Relaxed surfaces of La4Na4Cs8H8OF14 (Pmm2)

Miller indices refer to the conventional cell with roughly a = 9.3 Å, b = 9.3 Å, c = 9.3 Å. A slab's termination, or an adsorbate's site, needn't be the most stable one. Unless it was free, the lattice is the bulk crystal's, which may come from another functional.

A (010) slab (16 Cs, 28 F, 16 H, 8 La, 8 Na and 2 O atoms), relaxed in r2SCAN with the first 47 atoms held:
78
Lattice="9.3376 0 0 0 9.34 0 0 0 35.1384" pbc="T T F"
H 0 0.027 12.916
Cs 2.35 2.35 12.94
Cs 6.987 2.35 12.94
F 0 4.644 12.927
H 4.669 4.888 12.92
F 4.669 9.226 12.913
Cs 2.275 6.988 13.022
Cs 7.063 6.988 13.022
Na 0 0.014 15.248
F 2.343 0.018 15.248
F 6.994 0.018 15.248
F 0 2.32 15.248
F 4.669 2.327 15.248
La 0 4.626 15.248
F 2.321 4.639 15.248
F 7.016 4.639 15.248
Na 4.669 4.7 15.248
F 0 6.972 15.248
F 4.669 7.026 15.248
La 4.669 9.334 15.248
Cs 2.275 6.988 17.474
Cs 7.063 6.988 17.474
H 0 0.027 17.58
Cs 2.35 2.35 17.556
Cs 6.987 2.35 17.556
F 0 4.644 17.569
H 4.669 4.888 17.576
F 4.669 9.226 17.583
Na 4.669 0.26 19.931
F 0 2.274 19.931
O 4.669 2.48 19.931
La 4.669 4.465 19.931
Na 0 4.71 19.931
H 2.318 4.907 19.931
H 7.02 4.907 19.931
F 0 7.065 19.931
H 2.375 9.156 19.931
H 6.963 9.156 19.931
La 0 9.325 19.931
H 0 0.027 22.282
Cs 2.35 2.35 22.306
Cs 6.987 2.35 22.306
F 0 4.644 22.292
H 4.669 4.888 22.285
F 4.669 9.226 22.279
Cs 2.275 6.988 22.388
Cs 7.063 6.988 22.388
H 4.669 4.294 8.037
H 0 0.425 8.186
Cs 2.318 2.372 8.391
Cs 7.02 2.372 8.391
La 4.669 4.527 10.412
O 4.669 2.53 10.507
H 2.251 4.667 10.508
H 7.087 4.667 10.508
La 0 9.218 10.459
H 2.419 9.297 10.499
H 6.918 9.297 10.499
F 0 2.207 10.568
Na 4.669 0.334 10.795
Na 0 4.738 10.764
F 0 7.016 10.909
Na 0 0.023 24.392
F 4.669 2.367 24.359
Na 4.669 4.662 24.379
F 0 2.282 24.461
La 4.669 0.073 24.642
F 2.335 4.811 24.643
F 7.003 4.811 24.643
F 0 6.987 24.595
F 2.33 9.187 24.626
F 7.008 9.187 24.626
La 0 4.565 24.669
F 4.669 7.008 24.666
Cs 2.338 7.012 26.66
Cs 7 7.012 26.66
F 0 5.186 26.881
F 4.669 8.869 26.871

A (010) slab (16 Cs, 28 F, 16 H, 8 La, 8 Na and 2 O atoms), relaxed in r2SCAN with the first 39 atoms held:
78
Lattice="9.3376 0 0 0 9.34 0 0 0 32.7632" pbc="T T F"
Na 0 0.014 12.873
F 2.343 0.018 12.873
F 6.994 0.018 12.873
F 0 2.32 12.873
F 4.669 2.327 12.873
La 0 4.626 12.873
F 2.321 4.639 12.873
F 7.016 4.639 12.873
Na 4.669 4.7 12.873
F 0 6.972 12.873
F 4.669 7.026 12.873
La 4.669 9.334 12.873
Cs 2.275 6.988 15.099
Cs 7.063 6.988 15.099
H 0 0.027 15.205
Cs 2.35 2.35 15.18
Cs 6.987 2.35 15.18
F 0 4.644 15.194
H 4.669 4.888 15.201
F 4.669 9.226 15.208
Na 4.669 0.26 17.556
F 0 2.274 17.556
O 4.669 2.48 17.556
La 4.669 4.465 17.556
Na 0 4.71 17.556
H 2.318 4.907 17.556
H 7.02 4.907 17.556
F 0 7.065 17.556
H 2.375 9.156 17.556
H 6.963 9.156 17.556
La 0 9.325 17.556
H 0 0.027 19.906
Cs 2.35 2.35 19.931
Cs 6.987 2.35 19.931
F 0 4.644 19.917
H 4.669 4.888 19.91
F 4.669 9.226 19.904
Cs 2.275 6.988 20.012
Cs 7.063 6.988 20.012
La 4.669 4.378 8.032
H 2.324 4.877 8.121
H 7.014 4.877 8.121
H 2.374 9.153 8.075
H 6.963 9.153 8.075
La 0 9.314 8.16
Na 0 4.734 8.346
Na 4.669 0.3 8.369
F 0 2.207 8.397
O 4.669 2.489 8.512
F 0 7.113 8.549
H 4.669 4.955 10.277
H 0 0.037 10.393
Cs 2.333 2.371 10.542
Cs 7.005 2.371 10.542
F 0 4.625 10.568
Cs 2.299 6.979 10.596
Cs 7.039 6.979 10.596
F 4.669 9.144 10.553
F 4.669 2.323 22.18
La 0 4.64 22.245
La 4.669 9.336 22.225
F 0 2.325 22.288
F 2.323 4.652 22.273
Na 4.669 4.676 22.347
F 7.015 4.652 22.273
F 0 6.974 22.251
F 2.344 9.336 22.269
F 6.993 9.336 22.269
F 4.669 7.02 22.354
Na 0 9.335 22.37
F 4.669 0.059 24.533
Cs 2.343 2.316 24.489
Cs 6.994 2.316 24.489
F 0 4.672 24.549
Cs 2.337 6.989 24.493
Cs 7 6.989 24.493
H 4.669 4.63 24.761
H 0 9.312 24.766

A (100) slab (16 Cs, 28 F, 16 H, 8 La, 8 Na and 2 O atoms), relaxed in r2SCAN with the first 47 atoms held:
78
Lattice="9.34 0 0 0 9.3656 0 0 0 35.1123" pbc="T T F"
Cs 2.352 2.457 12.84
Cs 2.352 6.909 12.84
H 0.184 0 12.94
H 4.433 0 12.883
Cs 6.99 2.375 12.915
F 4.701 4.683 12.886
F 9.322 4.683 12.908
Cs 6.99 6.99 12.915
La 4.875 0 15.234
O 6.86 0 15.234
Na 9.08 0 15.234
F 0.114 2.348 15.234
H 4.452 2.355 15.234
La 0.006 4.683 15.234
F 2.314 4.683 15.234
Na 4.64 4.683 15.234
F 7.013 4.683 15.234
F 0.114 7.018 15.234
H 4.452 7.011 15.234
H 0.184 0 17.528
H 4.433 0 17.585
Cs 6.99 2.375 17.552
Cs 2.352 2.457 17.628
F 4.701 4.683 17.581
F 9.322 4.683 17.559
Cs 2.352 6.909 17.628
Cs 6.99 6.99 17.552
La 0.015 0 19.903
F 2.275 0 19.903
Na 4.63 0 19.903
F 7.066 0 19.903
F 4.696 2.362 19.903
H 9.313 2.351 19.903
F 2.368 4.683 19.903
La 4.714 4.683 19.903
F 7.02 4.683 19.903
Na 9.326 4.683 19.903
F 4.696 7.004 19.903
H 9.313 7.015 19.903
H 4.433 0 22.221
Cs 2.352 2.457 22.177
F 4.701 4.683 22.224
F 9.322 4.683 22.246
Cs 2.352 6.909 22.177
H 0.184 0 22.278
Cs 6.99 2.375 22.253
Cs 6.99 6.99 22.253
H 0.428 0 8.178
F 4.215 4.683 8.292
Cs 2.422 2.354 8.46
Cs 2.422 7.012 8.46
F 2.275 0 10.436
La 9.263 0 10.463
H 0.151 2.369 10.478
La 4.79 4.683 10.516
H 0.151 6.997 10.478
F 4.541 2.341 10.552
F 2.381 4.683 10.578
F 4.541 7.025 10.552
Na 9.319 4.683 10.739
Na 4.686 0 10.808
F 7.019 0 10.829
F 7.062 4.683 10.776
Na 9.004 0 24.314
F 2.339 4.683 24.269
Na 4.604 4.683 24.396
F 7.027 4.683 24.529
O 6.823 0 24.634
F 9.261 2.316 24.567
H 4.648 2.411 24.642
La 0.076 4.683 24.611
H 4.648 6.955 24.642
F 9.261 7.049 24.567
La 4.827 0 24.73
Cs 7.025 2.38 26.694
Cs 7.025 6.986 26.694
F 8.862 4.683 26.833
H 5.065 0 27.106

A (001) slab (16 Cs, 28 F, 16 H, 8 La, 8 Na and 2 O atoms), relaxed in r2SCAN with the first 47 atoms held:
78
Lattice="9.3376 0 0 0 9.3656 0 0 0 35.0599" pbc="T T F"
O 4.669 0 12.698
Cs 2.35 2.375 12.827
Cs 6.987 2.375 12.827
Cs 2.35 6.99 12.827
Cs 6.987 6.99 12.827
F 0 0 12.903
F 0 4.683 12.858
F 4.669 4.683 12.851
Na 4.669 0 14.918
La 0 0 15.193
H 0 2.351 15.151
Na 0 4.683 15.163
F 2.343 4.683 15.16
La 4.669 4.683 15.184
F 6.994 4.683 15.16
H 0 7.015 15.151
F 4.669 2.348 15.292
F 4.669 7.018 15.292
H 2.375 0 15.362
H 6.963 0 15.362
F 0 0 17.453
Cs 2.275 2.457 17.53
Cs 7.063 2.457 17.53
F 0 4.683 17.546
F 4.669 4.683 17.492
Cs 2.275 6.909 17.53
Cs 7.063 6.909 17.53
H 2.318 0 19.611
H 7.02 0 19.611
H 4.669 2.355 19.63
H 4.669 7.011 19.63
Na 0 0 19.808
Na 4.669 4.683 19.818
F 0 2.362 19.874
La 0 4.683 19.891
F 2.321 4.683 19.879
F 7.016 4.683 19.879
F 0 7.004 19.874
La 4.669 0 20.052
O 4.669 0 22.038
F 0 0 22.243
Cs 2.35 2.375 22.167
Cs 6.987 2.375 22.167
F 0 4.683 22.198
F 4.669 4.683 22.191
Cs 2.35 6.99 22.167
Cs 6.987 6.99 22.167
F 0 4.987 8.251
Cs 2.17 6.859 8.385
Cs 7.168 6.859 8.385
H 4.669 7.058 9.919
H 2.302 9.168 10.194
H 7.035 9.168 10.194
H 4.669 2.452 10.404
F 0 6.948 10.448
La 0 4.528 10.535
F 2.32 4.871 10.526
F 7.017 4.871 10.526
La 4.669 0.112 10.707
Na 4.669 4.645 10.658
Na 0 9.356 10.709
F 0 2.257 10.786
Na 4.669 9.364 24.234
F 4.669 7.058 24.283
Na 0 4.702 24.35
H 0 6.929 24.389
H 0 2.333 24.504
F 4.669 2.393 24.52
F 2.338 4.528 24.484
F 7 4.528 24.484
H 2.341 0.213 24.554
H 6.996 0.213 24.554
La 4.669 4.783 24.567
La 0 9.253 24.58
Cs 2.36 2.394 26.597
Cs 6.978 2.394 26.597
F 0 0.522 26.743
F 4.669 4.231 26.801
